Relaxed structures: amorphous SiO2/HfO2 with an oxide layer of 75% Sn and 25% B

Each slab has the added oxide between SiO2 below and HfO2 above. Learned potentials melted, quenched and relaxed it. DFT then relaxed only its middle, for up to 12 steps.

A slab (B2Hf24O111Si24Sn6), relaxed in r2SCAN:
167
Lattice="10.5 0 0 0 10.5 0 0 0 29" pbc="T T F"
O 0.847 8.879 5.061
O 0.932 1.259 5.276
O 0.265 6.257 5.388
O 2.784 7.264 5.403
Si 1.23 7.497 5.831
Si 0.783 10.255 5.912
O 1.045 3.868 5.981
O 8.918 4.305 6.05
O 5.348 8.243 6.013
O 4.71 5.647 6.141
Si 10.377 4.962 6.294
Si 4.135 7.156 6.26
Si 1.398 2.364 6.405
O 9.794 10.191 6.508
O 8.168 1.87 6.631
O 2.973 2.084 6.707
O 4.761 0.127 6.797
O 6.418 3.913 6.828
O 2.071 10.156 6.93
Si 7.937 3.423 7.005
O 7.31 9.97 7.013
Si 5.804 9.42 7.081
Si 8.584 0.428 7.255
Si 3.33 0.616 7.336
Si 5.347 4.935 7.456
O 1.03 7.616 7.46
O 0.608 2.029 7.786
O 3.703 7.353 7.819
O 10.328 5.417 7.857
O 4.253 4.157 8.366
O 5.888 6.121 8.478
O 8.192 3.64 8.578
Si 0.256 6.779 8.625
O 5.713 8.797 8.585
O 9.165 0.664 8.777
O 3.46 0.611 8.944
Si 4.938 7.411 8.875
O 9.494 7.742 9.132
Si 10.495 1.515 9.185
Si 3.934 3.699 9.932
O 1.074 0.659 10.044
O 2.56 2.827 9.952
O 0.966 6.339 10.049
O 10.079 2.773 10.112
Si 8.512 3.188 10.08
Si 2.599 1.202 10.163
O 4.268 7.57 10.297
O 7.717 1.875 10.559
Si 8.927 8.228 10.594
O 4.982 2.716 10.742
O 3.722 5.027 10.833
O 8.353 9.731 10.812
O 7.609 7.294 10.938
O 8.154 4.415 11.061
Si 3.89 6.511 11.435
Si 7.728 0.57 11.517
O 3.419 0.754 11.473
Si 0.872 6.803 11.634
O 10.233 8.002 11.591
O 6.119 0.458 11.806
Si 4.843 1.479 11.857
O 2.461 7.011 12.054
O 5.272 6.547 12.308
Si 6.821 7.031 12.331
Si 7.932 4.332 12.667
O 8.651 0.824 12.828
O 0.301 5.88 12.873
O 6.59 3.506 13.008
O 7.681 5.89 13.15
O 6.99 8.369 13.24
O 9.201 3.656 13.347
O 4.57 1.848 13.417
O 1.097 2.257 13.536
Sn 9.681 1.912 14.093
Si 0.159 6.156 14.49
Sn 5.7 2.931 14.644
O 9.985 7.632 14.731
Sn 8.162 8.256 14.768
O 4.728 6.255 15.04
O 1.69 6.226 15.056
Sn 2.092 2.374 15.198
O 3.851 3.591 15.228
O 8.551 10.097 15.204
O 9.702 5.173 15.403
O 7.956 2.467 15.526
B 5.975 6.047 15.454
O 6.5 4.752 15.582
O 5.806 1.012 15.764
O 0.186 1.518 15.892
O 6.787 7.173 15.874
Hf 3.185 5.462 16.047
O 2.554 0.639 16.108
Sn 7.641 0.667 16.549
O 1.775 3.903 16.483
Hf 8.356 4.355 16.587
Sn 4.304 0.463 16.948
O 4.318 2.242 17.736
O 4.821 6.176 17.716
O 4.691 9.182 17.706
O 7.307 9.459 17.689
Hf 0.629 0.617 17.766
O 9.629 3.439 17.808
O 2.28 6.095 17.824
O 9.016 0.962 17.919
O 7.651 5.808 17.899
O 10.199 9.224 17.889
Hf 6.39 7.597 18.044
O 10.33 6.063 18.119
O 6.997 3.037 18.22
Hf 0.979 4.294 18.328
O 2.114 9.756 18.425
Hf 0.966 7.766 18.49
O 1.665 2.165 18.636
B 6.554 3.811 19.268
Hf 3.745 6.013 19.402
Hf 8.702 9.716 19.427
Hf 8.745 2.381 19.529
Hf 3.519 2.478 19.485
O 7.779 7.755 19.533
O 2.626 4.331 19.621
Hf 8.886 5.976 19.556
Hf 3.721 9.283 19.554
O 5.245 4.037 19.756
O 2.529 7.607 19.813
O 4.392 0.651 19.908
O 10.29 0.691 19.89
O 5.118 7.686 19.854
O 7.613 0.765 19.989
O 10.271 4.216 20.041
O 10.283 7.676 20.045
O 7.619 4.238 20.058
O 3.883 2.445 21.626
O 9.13 2.443 21.623
O 3.878 5.937 21.628
O 9.127 5.937 21.63
O 3.881 9.436 21.63
O 9.13 9.434 21.628
O 1.156 2.44 21.823
O 6.407 2.438 21.818
O 1.153 5.939 21.831
O 6.405 5.938 21.825
O 1.156 9.436 21.826
O 6.406 9.437 21.823
Hf 0.044 0.688 22.11
Hf 5.294 0.689 22.112
Hf 0.041 4.188 22.115
Hf 5.29 4.188 22.111
Hf 0.041 7.688 22.118
Hf 5.291 7.686 22.112
Hf 2.628 2.439 23.21
Hf 7.878 2.439 23.207
Hf 2.627 5.937 23.215
Hf 7.876 5.937 23.213
Hf 2.627 9.437 23.213
Hf 7.876 9.436 23.211
O 1.481 0.689 23.636
O 3.921 0.69 23.582
O 6.731 0.69 23.636
O 9.17 0.691 23.577
O 1.478 4.186 23.642
O 3.919 4.188 23.585
O 6.728 4.187 23.636
O 9.169 4.187 23.587
O 1.478 7.69 23.646
O 3.918 7.687 23.583
O 6.728 7.689 23.639
O 9.168 7.688 23.588
